Relaxed surfaces of Ta3GeN (Cmcm)

Miller indices refer to the conventional cell with roughly a = 3.4 Å, b = 10.6 Å, c = 8.2 Å. A slab's termination, or an adsorbate's site, needn't be the most stable one. Unless it was free, the lattice is the bulk crystal's, which may come from another functional.

A (130) slab (10 Ge, 10 N and 30 Ta atoms), relaxed in r2SCAN:
50
Lattice="7.2382 0 0 0 8.1753 0 0 0 25.6801" pbc="T T F"
Ge 1.965 6.131 7.296
Ge 0.711 2.044 7.888
N 4.919 0.036 7.971
N 4.919 4.052 7.971
Ta 7.023 4.553 7.956
Ta 4.567 6.131 7.965
Ta 7.023 7.71 7.956
Ta 2.824 0.473 8.331
Ta 2.824 3.615 8.331
Ta 5.357 2.044 8.471
Ge 6.839 6.131 9.934
Ta 2.216 6.131 10.029
Ta 4.782 4.487 10.271
Ta 4.782 7.776 10.271
N 2.605 0.016 10.397
N 2.605 4.072 10.397
Ta 0.456 0.469 10.523
Ta 0.456 3.618 10.523
Ta 3.003 2.044 10.815
Ge 5.655 2.044 11.027
Ge 4.546 6.131 12.295
Ta 7.169 6.131 12.477
Ta 2.458 4.495 12.574
Ta 2.458 7.768 12.574
N 0.325 0 12.84
N 0.325 4.088 12.84
Ta 5.431 0.408 13.106
Ta 5.431 3.68 13.106
Ta 0.719 2.044 13.203
Ge 3.343 2.044 13.385
Ge 2.234 6.131 14.653
Ta 4.886 6.131 14.865
Ta 0.194 4.557 15.157
Ta 0.194 7.706 15.157
N 5.284 4.104 15.283
N 5.284 8.159 15.283
Ta 3.107 0.399 15.409
Ta 3.107 3.689 15.409
Ge 1.05 2.044 15.746
Ta 5.673 2.044 15.651
Ta 2.531 6.131 17.209
Ta 5.064 4.56 17.349
Ta 5.064 7.703 17.349
Ta 0.865 0.465 17.724
Ta 3.321 2.044 17.715
Ta 0.865 3.622 17.724
N 2.969 4.123 17.709
N 2.969 8.14 17.709
Ge 7.178 6.131 17.792
Ge 5.924 2.044 18.384

A (134) slab (14 Ge, 14 N and 42 Ta atoms), relaxed in r2SCAN:
70
Lattice="7.2382 0 0 1.9792 12.6408 0 0 0 26.8935" pbc="T T F"
Ge 3.161 0.827 7.535
Ge 1.884 10.854 7.485
Ta 0.556 0.636 8.109
Ta 4.411 10.897 8.182
Ta 5.142 2.087 8.746
N 7.212 2.587 8.718
N 4.408 8.954 8.924
Ta 7.195 11.946 8.964
Ta 2.063 2.942 9.084
Ta 2.378 9.14 9.427
Ge 4.263 4.484 9.506
Ta 4.414 7.159 9.967
Ta 6.858 4.172 10.128
Ta 2.622 0.37 10.186
N 2.281 7.193 10.227
N 4.866 0.838 10.405
Ge 7.523 9.95 10.589
Ta 7.066 1.273 10.667
Ta 4.979 10.012 10.69
Ta 7.453 7.27 10.893
Ta 2.256 5.227 11.146
Ge 1.893 2.601 11.598
Ta 4.476 2.577 11.571
Ta 2.433 11.185 11.603
N 7.287 5.278 11.852
N 4.59 11.645 11.929
Ta 6.82 12.102 12.048
Ta 5.068 5.386 12.235
Ta 2.729 8.169 12.184
Ge 5.35 8.001 12.3
Ta 7.039 3.387 13.024
Ge 6.863 0.767 13.193
Ta 7.417 9.333 13.23
Ta 2.242 0.578 13.262
N 4.934 3.449 13.447
N 2.304 9.769 13.447
Ta 7.626 6.32 13.631
Ge 3.005 6.131 13.701
Ta 4.43 10.206 13.663
Ta 2.829 3.511 13.87
Ge 6.497 11.537 14.594
Ta 4.8 1.512 14.658
Ta 1.879 11.37 14.71
Ta 5.027 7.437 14.845
N 2.581 1.619 15.042
N 7.257 7.893 14.964
Ge 0.737 4.297 15.296
Ta 5.392 4.321 15.323
Ta 2.176 8.353 15.291
Ta 0.373 1.671 15.748
Ta 4.394 12.268 16.001
Ta 2.802 5.625 16.227
Ta 6.868 9.527 16.203
Ge 4.324 9.588 16.305
N 5.001 6.06 16.488
Ta 7.246 6.528 16.707
N 2.328 12.346 16.667
Ta 3.01 2.726 16.765
Ta 7.433 12.38 16.927
Ge 5.605 2.414 17.388
Ta 2.231 10.398 17.466
Ta 7.805 3.956 17.81
Ta 4.652 7.593 17.93
N 7.439 10.585 17.969
Ta 4.726 4.811 18.147
N 2.655 4.311 18.176
Ta 7.436 8.642 18.711
Ta 2.074 6.262 18.784
Ge 6.706 6.071 19.359
Ge 2.725 8.685 19.409

A (023) slab (20 Ge, 20 N and 60 Ta atoms), relaxed in r2SCAN:
100
Lattice="6.6692 0 0 1.6673 17.6972 0 0 0 26.9845" pbc="T T F"
N 1.667 15.916 7.718
Ge 3.416 12.663 8.031
Ge 6.59 12.66 8.034
Ta 1.671 3.974 8.371
Ta 4.998 3.992 8.381
Ge 3.322 5.919 8.603
Ge 6.681 5.915 8.608
N 3.334 9.346 8.649
Ta 3.256 16.756 8.565
Ta 6.749 16.757 8.564
Ta 5.002 7.939 8.688
Ta 1.665 7.981 8.687
N 6.669 9.343 8.65
Ta 3.335 1.591 8.885
Ta 6.668 1.623 8.966
Ta 5.001 10.792 9.038
Ta 1.672 10.864 9.014
Ta 1.666 14.3 9.051
Ta 5.003 14.466 9.188
N 1.704 2.624 9.895
N 4.964 2.626 9.892
Ge 5.002 17.129 10.495
Ge 1.667 17.187 10.569
Ta 6.67 3.834 10.712
Ta 3.333 3.862 10.718
Ta 3.329 8.912 10.782
Ta 6.675 8.914 10.784
Ta 3.337 12.489 10.868
Ta 6.668 12.484 10.872
Ta 1.669 6.397 11.028
Ta 5 6.392 11.02
N 1.667 13.946 11.106
N 5.003 13.939 11.176
Ta 1.692 1.263 11.432
Ta 4.978 1.264 11.433
Ta 3.314 15.362 11.49
Ta 6.691 15.361 11.49
Ge 1.669 10.68 11.726
Ge 5 10.666 11.725
N 3.337 7.355 12.165
N 6.666 7.352 12.168
Ge 1.671 4.201 12.758
Ge 4.998 4.199 12.758
Ta 1.668 13.421 13.185
Ta 5.002 13.46 13.216
Ta 1.667 8.442 13.269
Ta 5.003 8.437 13.27
Ta 1.668 17.078 13.273
Ta 5.002 17.072 13.271
N 1.667 0.864 13.492
N 5.002 0.864 13.492
Ta 3.334 2.347 13.712
Ta 6.669 2.352 13.714
Ta 3.335 10.983 13.716
Ta 6.669 10.988 13.715
Ta 3.334 6.003 13.8
Ta 6.669 5.964 13.769
Ge 3.331 15.223 14.226
Ge 6.674 15.225 14.226
N 1.665 12.069 14.82
N 5.006 12.072 14.816
Ge 3.333 8.745 15.259
Ge 6.671 8.758 15.259
Ta 1.688 4.063 15.495
Ta 4.98 4.063 15.495
Ta 1.643 0.464 15.552
Ta 5.026 0.463 15.552
N 6.668 5.485 15.809
N 3.335 5.478 15.879
Ta 3.333 13.028 15.956
Ta 6.671 13.032 15.964
Ta 1.665 6.935 16.117
Ta 5.003 6.94 16.112
Ta 1.673 10.513 16.202
Ta 4.996 10.51 16.201
Ta 1.669 15.562 16.266
Ta 5.001 15.59 16.272
Ge 3.334 2.238 16.416
Ge 6.669 2.295 16.489
N 3.298 16.8 17.09
N 6.707 16.799 17.092
Ta 6.668 4.958 17.797
Ta 3.336 5.124 17.933
Ta 6.67 8.632 17.947
Ta 3.336 0.104 18.019
Ta 3.33 8.56 17.971
Ta 6.669 0.137 18.1
N 1.668 10.078 18.336
N 5.002 10.081 18.334
Ta 3.337 11.444 18.297
Ta 6.669 11.485 18.297
Ta 1.746 2.669 18.42
Ta 4.922 2.667 18.42
Ge 1.68 13.505 18.381
Ge 4.99 13.509 18.377
Ta 6.673 15.432 18.603
Ta 3.331 15.451 18.613
Ge 1.586 6.761 18.954
Ge 5.081 6.764 18.951
N 3.335 3.509 19.266

A (023) slab (10 Ge, 10 N and 30 Ta atoms), relaxed in r2SCAN with the first 16 atoms held:
50
Lattice="3.3346 0 0 1.6673 17.6972 0 0 0 26.3581" pbc="T T F"
N 1.667 12.032 11.657
Ge 3.335 8.811 12.284
Ta 1.667 0.393 12.508
Ta 1.667 4.062 12.575
Ta 3.335 13.097 12.672
N 3.335 5.504 12.866
Ta 1.667 15.608 13.06
Ta 1.667 6.945 13.157
Ta 1.667 10.615 13.223
Ge 3.335 2.197 13.448
N 3.335 16.672 14.074
Ge 1.667 13.451 14.701
Ta 3.335 5.033 14.925
Ta 3.335 8.702 14.992
Ta 3.335 0.04 15.089
N 1.667 10.144 15.283
Ge 1.667 17.333 7.375
Ta 3.335 8.628 7.803
Ta 3.335 3.756 7.946
Ge 1.667 10.542 8.111
Ta 3.335 12.586 8.12
N 1.667 13.969 8.055
Ta 1.667 6.255 8.279
Ta 1.667 1.428 8.431
Ta 3.335 15.463 8.376
N 3.335 7.291 9.301
Ge 1.667 4.122 9.852
Ta 1.667 8.478 10.213
Ta 1.667 13.539 10.2
Ta 1.667 17.152 10.18
N 1.667 0.925 10.438
Ta 3.335 11.014 10.5
Ta 3.335 2.328 10.787
Ta 3.335 5.909 10.81
Ge 3.335 15.336 11.061
Ta 1.667 2.525 15.485
Ta 3.335 11.62 15.521
Ta 3.335 15.234 15.57
Ge 1.667 6.821 15.837
N 3.335 3.668 16.451
Ta 1.667 9.805 17.333
Ge 1.667 0.465 17.418
Ta 1.667 4.67 17.415
Ta 1.667 13.305 17.362
Ta 1.667 16.155 17.631
N 3.335 14.802 17.718
Ta 3.335 2.323 17.924
Ta 3.335 7.366 17.877
Ge 3.335 11.52 18.393
N 1.667 8.172 18.603

A (001) slab (4 Ge, 4 N and 12 Ta atoms), relaxed in r2SCAN with the first 7 atoms held:
20
Lattice="3.3346 0 0 1.6673 5.2319 0 0 0 29.6149" pbc="T T F"
Ta 1.667 1.413 13.173
N 0 0 13.581
Ta 3.335 3.819 13.99
Ta 3.335 0.534 15.625
Ge 1.667 2.568 15.625
Ta 3.335 3.819 17.261
N 0 0 17.669
Ge 1.667 2.66 7.258
Ta 3.335 0.679 7.642
Ta 3.335 3.768 9.019
N 1.667 5.197 9.538
Ta 1.667 1.428 9.86
Ge 3.335 2.642 11.516
Ta 1.667 4.662 11.548
Ta 1.667 1.409 18.093
Ge 3.335 2.695 19.692
Ta 1.667 4.772 19.752
Ta 1.667 1.474 21.349
N 3.335 0.07 21.919
Ta 3.335 3.938 21.994

A (025) slab (14 Ge, 14 N and 42 Ta atoms), relaxed in r2SCAN with the first 23 atoms held:
70
Lattice="3.3346 0 0 1.6673 27.4072 0 0 0 25.4519" pbc="T T F"
N 3.335 18.756 10.947
Ta 1.667 12.643 11.178
Ge 3.335 26.81 11.323
Ta 1.667 6.079 11.695
N 3.335 7.549 11.727
Ta 3.335 22.522 11.697
Ta 1.667 9.019 11.759
Ta 1.667 19.982 11.758
Ge 1.667 15.695 12.132
Ta 1.667 2.455 12.277
N 1.667 23.749 12.508
Ta 3.335 17.636 12.739
Ge 3.335 4.396 12.884
Ta 3.335 0.109 13.257
Ta 3.335 11.072 13.256
N 1.667 12.543 13.288
Ta 3.335 14.013 13.32
Ta 3.335 24.976 13.319
Ge 3.335 20.689 13.693
Ta 3.335 7.449 13.837
N 1.667 1.336 14.068
Ta 1.667 22.63 14.299
Ge 1.667 9.39 14.444
Ge 3.335 0.776 7.346
Ta 1.667 15.04 7.856
Ge 3.335 17.049 8.029
N 3.335 8.923 8.107
Ta 1.667 2.566 8.237
N 1.667 24.998 8.589
Ta 3.335 26.542 8.647
Ta 1.667 9.854 8.673
Ta 3.335 12.62 8.671
Ge 1.667 5.647 8.795
Ta 3.335 23.653 8.943
Ta 3.335 19.761 9.233
N 1.667 13.748 9.432
Ge 1.667 21.684 9.482
Ta 3.335 7.517 9.628
Ta 1.667 17.48 10.07
Ta 3.335 1.073 10.164
N 1.667 2.585 10.223
Ta 3.335 4.121 10.184
Ta 3.335 15.025 10.185
Ge 3.335 10.732 10.587
Ta 1.667 24.912 10.778
Ta 1.667 16.077 14.773
Ta 1.667 5.06 14.87
N 3.335 17.513 14.885
Ta 1.667 19.022 14.863
Ta 3.335 2.552 14.996
Ge 1.667 25.602 15.213
Ta 1.667 12.411 15.402
N 3.335 6.382 15.585
Ta 1.667 0.151 15.807
Ge 3.335 14.413 15.93
Ta 1.667 7.561 16.382
Ta 3.335 10.177 16.378
Ta 3.335 20.997 16.374
Ta 3.335 23.935 16.404
N 1.667 22.489 16.467
Ta 3.335 17.353 16.939
Ge 1.667 3.378 17.217
Ta 3.335 5.308 17.28
N 1.667 11.328 17.345
Ta 3.335 1.397 17.683
Ge 1.667 19.295 17.661
Ta 3.335 12.637 17.823
Ta 1.667 15.085 17.754
Ta 1.667 26.045 17.755
N 3.335 27.395 18.053

A (113) slab (20 Ge, 20 N and 60 Ta atoms), relaxed in r2SCAN:
100
Lattice="5.4911 0 0 0.5839 25.1147 0 0 0 25.2424" pbc="T T F"
Ge 4.202 8.261 7.743
Ge 1.714 20.8 7.771
N 6.021 24.89 7.813
Ta 1.384 8.949 8.051
Ta 4.395 21.459 8.104
Ge 3.046 2.134 8.201
Ge 0.679 14.578 8.213
Ta 2.511 6.315 8.356
Ta 5.578 18.81 8.372
N 0.897 5.129 8.622
N 3.937 17.68 8.649
Ta 1.484 23.297 8.573
Ta 3.975 10.704 8.658
Ta 1.219 11.976 8.73
Ta 4.284 24.557 8.714
Ta 0.684 1.2 9.044
Ta 4.749 3.986 9.083
Ta 3.674 13.734 9.118
Ta 2.263 16.57 9.09
N 2.078 10.149 9.548
N 5.076 22.713 9.586
Ta 0.227 6.866 9.729
Ta 3.248 19.419 9.726
Ta 1.882 3.825 10.012
Ta 4.916 16.335 10.013
N 5.518 2.635 10.514
Ta 2.876 8.297 10.456
N 3.044 15.202 10.49
Ta 5.904 20.857 10.471
Ge 3.592 5.746 10.615
Ta 5.636 9.612 10.627
Ge 4.977 12.131 10.626
Ge 2.492 24.682 10.6
Ge 1.122 18.297 10.656
Ta 3.195 22.146 10.687
Ta 3.683 1.492 10.857
Ta 1.221 14.072 10.889
Ta 2.541 11.347 11.219
Ta 5.591 23.877 11.253
N 1.024 7.696 11.513
N 4.038 20.228 11.534
Ta 5.085 4.098 12.023
Ta 2.63 16.644 12.035
Ta 0.836 1.405 12.139
Ta 3.867 13.969 12.115
Ge 2.555 3.396 12.546
N 4.479 0.25 12.621
Ta 1.863 5.942 12.573
Ta 4.679 7.113 12.649
N 2.025 12.807 12.621
Ge 5.581 15.953 12.572
Ta 4.862 18.501 12.594
Ge 3.96 9.661 12.671
Ta 2.187 19.672 12.67
Ge 1.495 22.218 12.697
Ta 5.674 11.645 13.127
Ta 3.214 24.209 13.103
Ta 1.42 8.97 13.207
Ta 4.456 21.515 13.219
N 5.503 5.386 13.708
N 3.026 17.918 13.729
Ta 3.95 1.737 13.99
Ta 1.509 14.267 14.024
Ta 2.829 11.542 14.354
Ta 5.859 24.122 14.386
Ge 1.559 0.932 14.642
Ta 0.856 3.468 14.556
Ge 2.928 7.317 14.586
Ge 4.564 13.483 14.616
Ta 3.905 16.002 14.615
Ge 5.949 19.868 14.627
N 4.024 22.979 14.728
Ta 3.638 4.757 14.771
N 1.006 10.412 14.752
Ta 1.174 17.317 14.787
Ta 4.625 9.279 15.229
Ta 2.168 21.788 15.23
Ta 0.802 6.195 15.516
Ta 3.823 18.748 15.513
N 4.465 2.901 15.657
N 1.972 15.465 15.694
Ta 0.376 11.88 16.125
Ta 1.787 9.044 16.152
Ta 4.792 21.628 16.159
Ta 3.366 24.414 16.199
Ta 5.258 1.057 16.529
Ta 2.831 13.637 16.512
N 5.604 7.933 16.593
Ta 5.566 14.91 16.584
N 3.153 20.485 16.62
Ta 2.566 2.317 16.67
Ta 3.964 6.804 16.871
Ta 1.539 19.299 16.886
Ge 3.371 11.036 17.03
Ge 1.004 23.48 17.041
Ta 5.146 4.155 17.138
Ta 2.666 16.664 17.191
N 3.521 0.724 17.43
Ge 2.336 4.814 17.471
Ge 5.339 17.353 17.499

A (012) slab (12 Ge, 12 N and 36 Ta atoms), relaxed in r2SCAN with the first 26 atoms held:
60
Lattice="3.3346 0 0 0 22.4678 0 0 0 26.4564" pbc="T T F"
Ta 0 19.739 11.197
Ta 0 13.155 11.257
N 1.667 3.386 11.391
N 1.667 14.62 11.391
Ta 0 16.084 11.525
Ta 0 9.5 11.586
Ta 0 4.553 12.286
Ge 1.667 11.395 12.326
Ge 0 0.25 12.361
Ta 1.667 7.092 12.401
Ta 1.667 2.145 13.101
Ta 1.667 18.029 13.161
N 0 8.259 13.295
N 0 19.493 13.295
Ta 1.667 20.957 13.429
Ta 1.667 14.373 13.489
Ta 1.667 9.427 14.189
Ge 0 16.268 14.23
Ge 1.667 5.124 14.264
Ta 0 11.965 14.305
Ta 0 7.018 15.005
Ta 0 0.434 15.065
N 1.667 1.898 15.199
N 1.667 13.132 15.199
Ta 0 3.363 15.333
Ta 0 19.247 15.393
N 1.667 4.997 7.508
Ta 0 3.57 7.783
Ta 0 6.32 7.899
Ta 0 22.062 7.903
Ge 1.667 1.536 8.094
Ge 0 13.052 8.457
Ta 0 17.228 8.614
Ta 1.667 19.755 8.646
Ta 1.667 14.941 9.329
Ta 1.667 8.347 9.39
N 0 9.784 9.428
N 0 20.914 9.528
Ta 1.667 11.269 9.633
Ta 1.667 4.685 9.739
Ta 1.667 22.18 10.335
Ta 0 2.23 10.37
Ge 0 6.598 10.464
Ge 1.667 17.823 10.468
Ge 1.667 21.109 16.112
Ta 0 14.339 16.175
Ta 1.667 16.791 16.218
Ge 0 10.118 16.432
Ta 1.667 12.01 16.839
Ta 1.667 8.145 16.918
Ta 1.667 5.266 16.952
N 0 18.016 17.059
N 0 6.789 17.174
Ta 1.667 1.746 17.289
Ta 1.667 19.09 17.891
Ta 0 21.833 18.084
Ge 0 3.575 18.166
Ge 1.667 14.634 18.236
Ta 0 16.623 18.542
N 1.667 0.25 18.718

A (012) slab (12 Ge, 12 N and 36 Ta atoms), relaxed in r2SCAN:
60
Lattice="3.3346 0 0 0 22.4678 0 0 0 26.2874" pbc="T T F"
Ge 0 0.469 7.451
Ta 1.667 7.067 7.705
N 0 8.121 8.383
N 0 19.662 8.369
Ta 1.667 2.156 8.502
Ta 1.667 18.279 8.525
Ta 1.667 14.25 8.581
Ge 0 16.217 8.574
Ta 1.667 21.189 8.584
Ge 1.667 4.862 8.936
Ta 1.667 9.226 9.397
Ta 0 11.873 9.417
Ta 0 6.748 10.156
N 1.667 13.011 10.196
Ta 0 0.519 10.294
N 1.667 1.99 10.52
Ta 0 19.406 10.53
Ta 0 3.513 10.61
Ta 0 14.345 10.884
Ta 1.667 16.915 10.981
Ge 0 10.001 11.3
Ge 1.667 21.25 11.292
Ta 1.667 11.917 11.947
N 0 17.97 12.032
Ta 1.667 5.256 12.202
N 0 6.777 12.252
Ta 1.667 8.2 12.277
Ta 1.667 1.709 12.572
Ge 1.667 14.844 12.892
Ta 1.667 19.159 13.034
Ta 0 21.726 13.254
Ge 0 3.572 13.395
Ta 0 16.708 13.716
Ta 0 10.217 14.01
N 1.667 11.64 14.035
Ta 0 13.16 14.086
N 1.667 0.447 14.256
Ta 0 6.5 14.34
Ge 1.667 8.415 14.988
Ge 0 19.635 14.995
Ta 0 1.501 15.306
Ta 1.667 4.072 15.403
Ta 1.667 14.904 15.678
N 0 16.427 15.768
Ta 1.667 21.479 15.758
Ta 1.667 17.898 15.994
N 0 5.406 16.091
Ta 1.667 11.669 16.131
Ta 1.667 6.544 16.871
Ta 0 9.19 16.89
Ge 0 13.555 17.351
Ge 1.667 2.199 17.713
Ta 0 4.167 17.707
Ta 0 19.695 17.704
Ta 0 0.138 17.762
Ta 0 16.261 17.786
N 1.667 10.295 17.904
N 1.667 21.223 17.919
Ta 0 11.349 18.583
Ge 1.667 17.948 18.837

A (114) slab (12 Ge, 12 N and 36 Ta atoms), relaxed in r2SCAN:
60
Lattice="5.4911 0 0 -1.4411 15.1112 0 0 0 24.9912" pbc="T T F"
Ge 3.193 1.832 7.516
Ta 2.497 14.283 7.829
Ge 4.239 8.168 7.995
Ta 2.518 6.127 8.237
Ta 0.551 1.026 8.331
Ta 1.397 8.754 8.298
N 2.956 12.335 8.306
N 0.914 4.898 8.359
Ta 4.732 3.716 8.677
Ta 3.95 10.602 8.994
Ta 1.22 11.654 9.345
Ge 0.474 14.203 9.311
Ta 1.911 3.402 9.518
Ta 0.239 6.441 9.707
N 0.004 2.202 9.926
N 2.073 9.774 9.948
Ta 3.672 13.423 10.067
Ta 3.649 0.974 10.162
Ge 3.577 5.263 10.418
Ta 2.867 7.84 10.585
Ta 0.129 9.048 10.913
Ta 0.897 0.728 11.286
Ge -0.524 11.546 11.276
Ta 5.069 3.424 11.597
N 1.015 7.044 11.571
N 3.039 14.652 11.643
Ta 2.562 10.707 11.755
Ta 1.208 13.449 11.848
Ge 2.537 2.67 12.024
Ta 1.852 5.179 12.376
Ta 4.652 6.339 12.615
Ge 3.966 8.848 12.968
Ta 3.855 13.18 13.143
Ta 3.942 0.811 13.236
N 2.023 11.977 13.348
N -0.003 4.474 13.42
Ta 1.435 8.094 13.394
Ta 0.115 10.79 13.706
Ge 0.095 15.083 13.715
Ta 0.883 2.47 14.078
Ta 3.637 3.678 14.406
Ge 2.926 6.255 14.573
Ta 2.855 10.544 14.829
Ta 1.391 13.206 14.924
N 4.431 1.744 15.043
N 1.008 9.316 15.065
Ta 0.773 5.077 15.284
Ta 4.593 8.116 15.473
Ta 3.843 14.975 15.646
Ge -0.902 12.426 15.68
Ta 2.554 0.916 15.997
Ta 1.772 7.802 16.314
N 0.099 6.62 16.632
Ta 5.106 2.764 16.693
Ta 0.461 10.492 16.66
N 2.107 14.294 16.685
Ta 3.986 5.391 16.754
Ge 2.264 3.35 16.996
Ta 2.565 12.346 17.163
Ge 3.311 9.685 17.475

A (113) slab (10 Ge, 10 N and 30 Ta atoms), relaxed in r2SCAN with the first 20 atoms held:
50
Lattice="5.4911 0 0 -2.4536 12.5573 0 0 0 24.8308" pbc="T T F"
Ta 3.639 6.838 10.586
Ta -0.504 4.118 10.764
N 3.466 0.499 11.175
Ta -0.509 9.437 11.587
Ta 0.84 6.718 11.764
Ge 0.928 2.444 12.2
N -1.013 5.572 12.21
Ge 2.538 8.7 12.219
Ta 1.852 11.259 12.179
Ta -0.84 12.442 12.24
Ta 2.626 4.426 12.655
Ta 3.975 1.707 12.832
N 0 10.645 13.244
Ta 3.97 7.026 13.655
Ta -0.173 4.306 13.833
Ta 0.84 8.848 14.248
Ge 5.407 0.032 14.269
N 3.466 3.16 14.278
Ge 1.526 6.289 14.288
Ta -1.852 10.03 14.309
Ge 1.204 1.001 7.389
Ta 3.854 1.694 7.631
Ge 3.119 7.332 7.872
Ta 2.486 11.624 7.93
Ta 0.929 3.474 8.219
N 0.892 10.416 8.218
Ta 3.675 4.725 8.302
Ta 0.585 6.525 8.735
Ta -0.764 9.313 8.692
N 4.538 2.9 9.119
Ta 0.269 12.116 9.406
Ta 1.867 9.124 9.654
Ta -0.164 1.079 10.052
N -0.009 7.958 10.14
Ta 2.592 2.361 10.181
Ge 1.934 4.901 10.175
Ge -1.944 11.094 10.193
Ta 1.602 1.986 14.73
Ta 0.731 11.599 15.013
N -1.054 8.221 15.302
Ta 4.224 1.849 15.738
Ta 2.826 4.61 15.739
N 2.578 0.739 16.213
Ta -0.248 6.38 16.17
Ta 2.568 7.621 16.322
Ge 0.448 3.693 16.549
Ta -1.465 12.088 16.503
Ta -0.383 9.474 16.768
N 3.515 6.002 17.048
Ge 2.269 10.149 16.984
